Relaxed crystal structures

Sc2NbRu3 (Cmmm), relaxed in r2SCAN:
{"group": "Cmmm", "cell": {"a": 4.526, "b": 13.469, "c": 3.172}, "sites": [["Sc", "4i", 0, 0.3319, 0], ["Nb", "2a", 0, 0, 0], ["Ru", "2c", 0.5, 0, 0.5], ["Ru", "4j", 0, 0.1587, 0.5]]}

RbScF3 (R-3m), relaxed in r2SCAN:
{"group": "R-3m", "cell": {"a": 6.343, "c": 6.939}, "sites": [["Rb", "3a", 0, 0, 0], ["Sc", "3b", 0, 0, 0.5], ["F", "9e", 0.5, 0, 0]]}

LiSc3O3N (Pm-3m), relaxed in r2SCAN:
{"group": "Pm-3m", "cell": {"a": 4.376}, "sites": [["Li", "1a", 0, 0, 0], ["Sc", "3c", 0, 0.5, 0.5], ["N", "1b", 0.5, 0.5, 0.5], ["O", "3d", 0.5, 0, 0]]}

NaSc3O3N (Pm-3m), relaxed in r2SCAN:
{"group": "Pm-3m", "cell": {"a": 4.44}, "sites": [["Na", "1a", 0, 0, 0], ["Sc", "3c", 0, 0.5, 0.5], ["N", "1b", 0.5, 0.5, 0.5], ["O", "3d", 0.5, 0, 0]]}

Sc7O2N5 (C2/m), relaxed in r2SCAN:
{"group": "C2/m", "cell": {"a": 10.02, "b": 4.474, "c": 7.083, "beta": 98.17}, "sites": [["Sc", "2b", 0, 0.5, 0], ["Sc", "4i", 0.21, 0, 0.1386], ["Sc", "4i", 0.9293, 0, 0.2865], ["Sc", "4i", 0.6489, 0, 0.425], ["N", "2a", 0, 0, 0], ["N", "4i", 0.7142, 0, 0.144], ["N", "4i", 0.1422, 0, 0.4302], ["O", "4i", 0.4299, 0, 0.2867]]}

LiSc2HfO2N2 (Pmmm), relaxed in r2SCAN:
{"group": "Pmmm", "cell": {"a": 4.371, "b": 4.431, "c": 4.414}, "sites": [["Li", "1a", 0, 0, 0], ["Sc", "1f", 0.5, 0.5, 0], ["Sc", "1g", 0, 0.5, 0.5], ["Hf", "1d", 0.5, 0, 0.5], ["N", "1h", 0.5, 0.5, 0.5], ["N", "1c", 0, 0, 0.5], ["O", "1b", 0.5, 0, 0], ["O", "1e", 0, 0.5, 0]]}

Sc7O2N5 (C2/m), relaxed in PBEsol:
{"group": "C2/m", "cell": {"a": 9.949, "b": 4.443, "c": 7.034, "beta": 98.17}, "sites": [["Sc", "2b", 0, 0.5, 0], ["Sc", "4i", 0.2104, 0, 0.1389], ["Sc", "4i", 0.9292, 0, 0.2864], ["Sc", "4i", 0.6485, 0, 0.4253], ["N", "2a", 0, 0, 0], ["N", "4i", 0.7141, 0, 0.1439], ["N", "4i", 0.1423, 0, 0.4302], ["O", "4i", 0.4299, 0, 0.2865]]}

LiSc3O3N (Pm-3m), relaxed in PBEsol:
{"group": "Pm-3m", "cell": {"a": 4.351}, "sites": [["Li", "1a", 0, 0, 0], ["Sc", "3c", 0, 0.5, 0.5], ["N", "1b", 0.5, 0.5, 0.5], ["O", "3d", 0.5, 0, 0]]}

Sc5Hf2N7 (C2/m), relaxed in r2SCAN:
{"group": "C2/m", "cell": {"a": 10.069, "b": 4.495, "c": 7.118, "beta": 98.13}, "sites": [["N", "2b", 0, 0.5, 0], ["N", "4i", 0.2174, 0, 0.1447], ["N", "4i", 0.9286, 0, 0.2857], ["N", "4i", 0.6398, 0, 0.4303], ["Sc", "2a", 0, 0, 0], ["Sc", "4i", 0.7145, 0, 0.1429], ["Sc", "4i", 0.1439, 0, 0.4282], ["Hf", "4i", 0.4281, 0, 0.2835]]}

Sc7O2N5 (P-1), relaxed in r2SCAN:
{"group": "P-1", "cell": {"a": 5.484, "b": 5.484, "c": 5.488, "alpha": 99.61, "beta": 99.51, "gamma": 99.63}, "sites": [["Sc", "1h", 0.5, 0.5, 0.5], ["Sc", "2i", 0.6498, 0.074, 0.796], ["Sc", "2i", 0.9247, 0.222, 0.3537], ["Sc", "2i", 0.2143, 0.36, 0.9353], ["N", "1a", 0, 0, 0], ["N", "2i", 0.5719, 0.2841, 0.1444], ["N", "2i", 0.8555, 0.4273, 0.7112], ["O", "2i", 0.286, 0.1416, 0.5692]]}

Sc7O2N5 (R-3m), relaxed in r2SCAN:
{"group": "R-3m", "cell": {"a": 3.17, "c": 54.39}, "sites": [["Sc", "3b", 0, 0, 0.5], ["Sc", "6c", 0, 0, 0.07], ["Sc", "6c", 0, 0, 0.2127], ["Sc", "6c", 0, 0, 0.3566], ["N", "3a", 0, 0, 0], ["N", "6c", 0, 0, 0.142], ["N", "6c", 0, 0, 0.2845], ["O", "6c", 0, 0, 0.4285]]}
